Relaxed surfaces of Ru2BiCa2O7 (Cmc21)

Miller indices refer to the conventional cell with roughly a = 19.8 Å, b = 5.4 Å, c = 5.6 Å. A slab's termination, or an adsorbate's site, needn't be the most stable one. Unless it was free, the lattice is the bulk crystal's, which may come from another functional.

A (100) slab (4 Bi, 8 Ca, 28 O and 8 Ru atoms, net moment 1.7 μB), relaxed in r2SCAN+rVV10 with the first 24 atoms held:
48
Lattice="5.3334 0 0 0 5.631 0 0 0 33.1877" pbc="T T F"
O 4.378 0.182 13.426
O 0.955 2.998 13.426
Ca 4.041 2.494 13.644
Ca 1.292 5.31 13.644
O 2.33 1.123 15.11
O 3.004 3.938 15.11
Ru 3.975 0.002 15.369
Ru 1.358 2.817 15.369
O 5.006 1.681 15.784
O 0.328 4.497 15.784
Bi 1.276 0.319 17.404
O 1.873 2.636 17.404
Bi 4.057 3.135 17.404
O 3.461 5.452 17.404
O 5.006 1.681 19.023
O 0.328 4.497 19.023
Ru 3.975 0.002 19.438
Ru 1.358 2.817 19.438
O 2.33 1.123 19.698
O 3.004 3.938 19.698
Ca 4.041 2.494 21.163
Ca 1.292 5.31 21.163
O 4.378 0.182 21.381
O 0.955 2.998 21.381
O 4.577 2.619 7.53
O 0.756 5.435 7.53
Bi 4.009 0.422 7.644
Bi 1.324 3.237 7.644
O 2.29 1.728 9.035
O 3.043 4.544 9.035
Ru 1.303 0.018 9.505
Ru 4.03 2.834 9.505
O 4.837 0.981 9.641
O 0.497 3.796 9.641
Ca 1.415 2.478 11.284
Ca 3.918 5.294 11.284
O 1.681 0.173 11.477
O 3.652 2.989 11.477
O 1.685 0.158 23.285
O 3.648 2.974 23.285
Ca 1.341 2.624 23.633
Ca 3.992 5.44 23.633
O 5.197 1.295 24.936
O 0.136 4.111 24.936
Ru 3.946 2.812 25.191
Ru 1.387 5.628 25.191
O 2.526 1.54 25.496
O 2.808 4.356 25.496

A (100) slab (4 Bi, 8 Ca, 28 O and 8 Ru atoms), relaxed in r2SCAN+rVV10:
48
Lattice="5.3334 0 0 0 5.631 0 0 0 32.8681" pbc="T T F"
O 1.714 0.223 7.52
O 3.619 3.038 7.52
Ca 1.434 2.471 7.769
Ca 3.9 5.286 7.769
O 4.974 1.1 9.174
O 0.359 3.916 9.174
Ru 1.309 0.002 9.439
Ru 4.024 2.817 9.439
O 2.313 1.705 9.843
O 3.02 4.521 9.843
Bi 3.947 0.323 11.491
O 4.548 2.638 11.487
Bi 1.387 3.138 11.491
O 0.786 5.453 11.487
O 2.333 1.683 13.106
O 3 4.498 13.106
Ru 4.025 2.815 13.519
Ru 1.309 5.63 13.519
O 4.99 1.113 13.778
O 0.343 3.929 13.778
Ca 1.374 2.489 15.248
Ca 3.959 5.304 15.248
O 1.713 0.178 15.463
O 3.62 2.993 15.463
O 4.38 0.178 17.405
O 0.954 2.993 17.405
Ca 4.041 2.489 17.62
Ca 1.293 5.304 17.62
O 2.324 1.113 19.09
O 3.009 3.929 19.09
Ru 1.358 2.814 19.349
Ru 3.976 5.63 19.349
O 5 1.682 19.762
O 0.334 4.498 19.762
Bi 1.28 0.322 21.377
O 1.881 2.637 21.382
Bi 4.053 3.138 21.377
O 3.452 5.453 21.382
O 4.98 1.705 23.025
O 0.353 4.52 23.025
Ru 3.976 0.001 23.429
Ru 1.358 2.816 23.429
O 2.307 1.099 23.694
O 3.026 3.915 23.694
Ca 4.1 2.47 25.099
Ca 1.233 5.285 25.099
O 4.381 0.222 25.349
O 0.952 3.037 25.349

A (310) slab (6 Bi, 12 Ca, 42 O and 12 Ru atoms), relaxed in r2SCAN+rVV10:
72
Lattice="5.631 0 0 0 12.7233 0 0 0 27.0157" pbc="T T F"
O 1.091 7.514 7.654
Bi 0.477 9.485 7.808
O 1.693 12.631 7.961
Ca 2.511 5.686 8.145
Ru 5.534 0.312 8.24
O 4.262 11.793 8.193
O 3.981 7.374 8.299
O 0.261 5.046 8.443
O 2.398 9.92 8.538
Ca 2.477 1.926 8.931
Ru 5.603 6.741 9.131
O 0.169 1.841 9.278
Ru 2.762 11.741 9.423
O 3.008 3.966 9.628
O 5.552 8.817 9.809
Bi 3.141 8.511 10.063
Ca 5.251 3.805 10.24
O 1.745 6.568 10.184
O 1.239 11.431 10.64
O 3.017 0.747 10.692
O 4.511 6.106 10.718
O 3.997 10.86 10.857
Ca 5.253 0.261 11.084
Ru 2.825 5.201 11.245
Ru 0.052 10.084 11.482
O 1.161 4.336 11.869
O 1.654 9.151 12.145
Ca 2.497 2.175 12.411
O 3.953 3.951 12.38
Bi 0.329 6.898 12.393
O 0.185 1.83 12.549
O 4.522 8.699 12.549
Ca 2.534 11.47 12.584
O 2.659 6.45 12.887
O 0.089 11.448 13.009
Ru 0.024 3.602 13.372
Ru 2.84 8.404 13.629
O 2.905 0.558 13.992
O 5.474 5.556 14.114
Ca 5.35 0.536 14.417
O 1.706 3.307 14.452
O 3.001 10.176 14.452
Bi 3.145 5.108 14.608
O 1.138 8.054 14.621
Ca 5.313 9.83 14.589
O 4.47 2.855 14.856
O 3.977 7.67 15.132
Ru 2.867 1.922 15.519
Ru 0.01 6.805 15.756
Ca 2.438 11.745 15.917
O 1.182 1.146 16.144
O 1.695 5.9 16.283
O 0.202 11.259 16.309
O 4.054 0.575 16.361
O 4.561 5.438 16.817
Ca 2.436 8.201 16.761
Bi 0.325 3.495 16.937
O 2.737 3.188 17.192
O 0.192 8.04 17.373
Ru 5.578 0.266 17.578
O 2.984 10.165 17.723
Ru 2.788 5.265 17.87
Ca 5.293 10.081 18.069
O 5.214 2.087 18.462
O 3.077 6.96 18.559
O 1.165 4.633 18.702
O 1.446 0.213 18.809
Ru 2.718 11.694 18.761
Ca 5.326 6.32 18.856
O 4.508 12.098 19.039
Bi 3.293 2.521 19.193
O 3.906 4.492 19.347

A (011) slab (12 Bi, 24 Ca, 84 O and 24 Ru atoms, net moment 4 μB), relaxed in r2SCAN+rVV10 with the first 55 atoms held:
144
Lattice="7.7558 0 0 0 19.787 0 0 0 26.8843" pbc="T T F"
Bi 1.609 0 11.382
Bi 5.408 0 11.465
O 4.714 9.894 11.472
O 1.21 5.916 11.604
O 7.128 8.274 11.63
O 7.128 11.513 11.63
O 1.21 13.871 11.604
O 7.5 0 12.625
O 1.468 2.294 12.699
O 1.468 17.493 12.699
Ca 3.12 6.134 12.949
Ca 7.055 6.134 12.889
Ca 3.12 13.653 12.949
Ca 7.055 13.653 12.889
O 3.774 3.977 12.991
O 3.774 15.81 12.991
Ru 7.278 2.034 13.124
O 1.867 8.274 13.09
O 1.867 11.513 13.09
Ru 7.278 17.753 13.124
Ru 3.366 2.034 13.16
O 4.882 7.6 13.189
O 4.882 12.188 13.189
Ru 3.366 17.753 13.16
Bi 7.531 9.894 13.318
O 2.881 0 13.409
Bi 3.574 9.894 13.401
O 7.132 3.977 13.54
O 7.132 15.81 13.54
O 5.294 1.619 13.566
O 5.294 18.168 13.566
O 7.39 7.6 14.635
O 5.667 9.894 14.561
O 7.39 12.188 14.635
Ca 5.221 3.76 14.825
Ca 5.221 16.027 14.825
Ca 1.286 3.76 14.885
O 1.94 5.916 14.927
O 1.94 13.871 14.927
Ca 1.286 16.027 14.885
O 0.033 1.619 15.026
O 0.033 18.168 15.026
O 3.048 2.294 15.125
Ru 1.532 7.859 15.096
Ru 5.444 7.859 15.06
Ru 1.532 11.928 15.096
Ru 5.444 11.928 15.06
O 3.048 17.493 15.125
Bi 1.741 0 15.337
Bi 5.697 0 15.254
O 1.047 9.894 15.345
O 5.298 5.916 15.476
O 3.46 8.274 15.502
O 3.46 11.513 15.502
O 5.298 13.871 15.476
Bi 5.01 0 7.926
O 3.088 0 8.864
O 4.886 1.994 8.909
O 4.884 17.793 8.91
Bi 7.465 9.89 8.956
O 1.023 2.028 9.082
O 1.02 17.758 9.081
O 0.803 7.604 9.209
O 0.801 12.188 9.218
Ru 6.951 2.175 9.257
Ca 6.712 6.321 9.341
O 5.626 8.466 9.259
O 5.627 11.312 9.257
Ca 6.707 13.464 9.343
Ru 6.949 17.611 9.257
O 6.572 -0.001 9.412
Ru 2.806 1.939 9.446
O 6.935 4.126 9.378
Bi 3.793 9.891 9.445
O 6.934 15.661 9.377
Ru 2.804 17.847 9.442
Ca 2.481 6.051 9.531
Ca 2.484 13.736 9.535
O 2.858 3.945 9.851
O 2.857 15.843 9.85
O 1.323 9.893 10.458
O 3.28 7.849 10.584
O 3.283 11.931 10.578
Ca 4.891 3.73 10.909
Ca 4.888 16.058 10.911
Ca 0.909 3.738 11.035
Ca 0.907 16.048 11.033
O 5.404 5.95 11.1
Ru 1.293 7.975 11.143
Ru 1.298 11.807 11.144
O 5.397 13.839 11.1
O 3.694 1.596 11.233
O 6.613 2.144 11.232
Ru 5.24 7.922 11.238
Ru 5.237 11.864 11.234
O 6.612 17.636 11.233
O 3.685 18.202 11.231
O 3.826 19.777 16.428
O 5.542 2.291 16.553
O 5.545 17.463 16.568
O 0.021 3.932 16.814
Ca 3.468 6.123 16.909
Ca 7.246 6.125 16.854
O 5.832 8.335 16.915
O 5.873 11.572 16.894
Ca 7.211 13.623 16.927
O 0.031 15.814 16.851
Ru 3.583 1.959 17.015
O 0.988 7.867 16.976
O 1.089 12.025 16.973
Ca 3.458 13.608 16.953
Ru 3.573 17.797 17.014
Ru 7.468 1.97 17.065
Ru 7.469 17.79 17.068
O 1.649 1.637 17.35
Bi 7.618 10.051 17.397
O 1.625 18.121 17.358
O 6.812 19.771 17.38
O 3.438 3.874 17.451
Bi 3.712 9.936 17.511
O 3.416 15.867 17.473
Ca 5.461 3.661 18.548
O 3.574 7.836 18.526
Ca 1.459 3.674 18.596
O 5.63 5.917 18.554
Ca 1.444 16.102 18.645
Ca 5.45 16.09 18.568
O 1.546 5.889 18.679
O 3.58 11.977 18.654
O 5.648 13.814 18.683
O 4.282 1.565 18.828
Ru 1.579 7.754 18.814
Ru 5.632 7.796 18.825
O 1.782 9.928 18.763
O 4.26 18.177 18.829
O 7.236 2.317 18.927
O 1.542 13.868 18.948
O 7.205 17.454 18.948
O 5.345 9.938 19.053
Ru 1.626 12.033 19.116
Ru 5.563 11.967 19.102
Bi 5.645 19.752 19.246
O 7.462 8.031 19.28
O 7.479 11.705 19.338
